Relaxed structures from a DFT study of a free-standing (001) film of 5 cation layers cut from α-PbO2-type (Pbcn) SnO2; indexed on a 4.7 × 5.7 × 5.2 Å cell, bare

They can include metastable forms, forms that only their symmetry keeps from distorting, and reference structures, such as a clean host or a free molecule. Many lattices were held, and may come from another functional. Learned potentials proposed many of the starting structures, and made any amorphous part.

A film (20 O and 10 Sn atoms), relaxed in r2SCAN+rVV10:
30
Lattice="4.7244 0 0 0 5.7302 0 0 0 26.3" pbc="T T F"
O 3.844 1.425 6.978
O 3.269 4.29 6.978
Sn 2.559 0.168 7.868
Sn 4.555 3.033 7.868
O 1.449 1.854 8.598
O 0.941 4.719 8.597
O 3.35 0.392 9.72
O 3.765 3.258 9.72
Sn 2.355 2.007 10.499
Sn 0.035 4.872 10.499
O 1.015 0.729 11.356
O 1.375 3.594 11.356
O 3.435 2.249 12.278
O 3.68 5.114 12.278
Sn 0.014 0.964 13.15
Sn 2.376 3.829 13.15
O 1.318 2.249 14.023
O 1.073 5.114 14.023
O 3.738 0.729 14.944
O 3.377 3.595 14.944
Sn 2.398 2.007 15.801
Sn 4.717 4.872 15.801
O 1.403 0.393 16.58
O 0.987 3.258 16.58
O 3.303 1.855 17.703
O 3.812 4.72 17.703
Sn 2.193 0.169 18.432
Sn 0.197 3.034 18.432
O 0.907 1.425 19.322
O 1.484 4.29 19.322

A film (20 O and 10 Sn atoms), relaxed in r2SCAN+rVV10:
30
Lattice="4.7244 0 0 0 5.7302 0 0 0 26.3" pbc="T T F"
O 3.844 1.438 6.989
O 3.269 4.303 6.989
Sn 2.56 0.182 7.88
Sn 4.553 3.047 7.88
O 1.449 1.87 8.607
O 0.94 4.735 8.606
O 3.347 0.407 9.732
O 3.767 3.272 9.732
Sn 2.352 2.024 10.507
Sn 0.039 4.89 10.507
O 1.011 0.751 11.369
O 1.379 3.616 11.368
O 3.418 2.252 12.286
O 3.697 5.117 12.286
Sn 0.005 0.983 13.162
Sn 2.385 3.848 13.162
O 1.285 2.293 14.046
O 1.105 5.158 14.045
O 3.633 0.64 14.889
O 3.482 3.505 14.889
Sn 2.403 1.971 15.78
Sn 4.713 4.835 15.78
O 1.097 0.671 16.589
O 1.295 3.536 16.589
O 3.346 2.21 17.645
O 3.77 5.076 17.645
Sn 0.215 0.999 18.389
Sn 2.177 3.864 18.389
O 0.954 2.573 19.31
O 1.437 5.437 19.311

A film (20 O and 10 Sn atoms), relaxed in r2SCAN+rVV10:
30
Lattice="4.7244 0 0 0 5.7302 0 0 0 26.3" pbc="T T F"
O 3.787 2.505 6.996
O 3.306 5.371 6.996
Sn 4.526 0.932 7.92
Sn 2.567 3.798 7.92
O 1.395 2.145 8.663
O 0.974 5.01 8.663
O 3.645 0.603 9.719
O 3.448 3.469 9.719
Sn 2.336 1.904 10.526
Sn 0.033 4.769 10.527
O 1.107 0.576 11.424
O 1.262 3.441 11.424
O 3.442 2.214 12.261
O 3.651 5.079 12.261
Sn 2.365 3.783 13.15
Sn 0.003 0.917 13.15
O 1.289 2.214 14.039
O 1.08 5.079 14.039
O 3.624 0.576 14.876
O 3.469 3.441 14.876
Sn 2.395 1.904 15.773
Sn 4.698 4.769 15.773
O 1.086 0.603 16.581
O 1.283 3.469 16.581
O 3.336 2.145 17.637
O 3.757 5.01 17.637
Sn 0.205 0.933 18.38
Sn 2.164 3.798 18.38
O 0.943 2.506 19.303
O 1.426 5.371 19.304
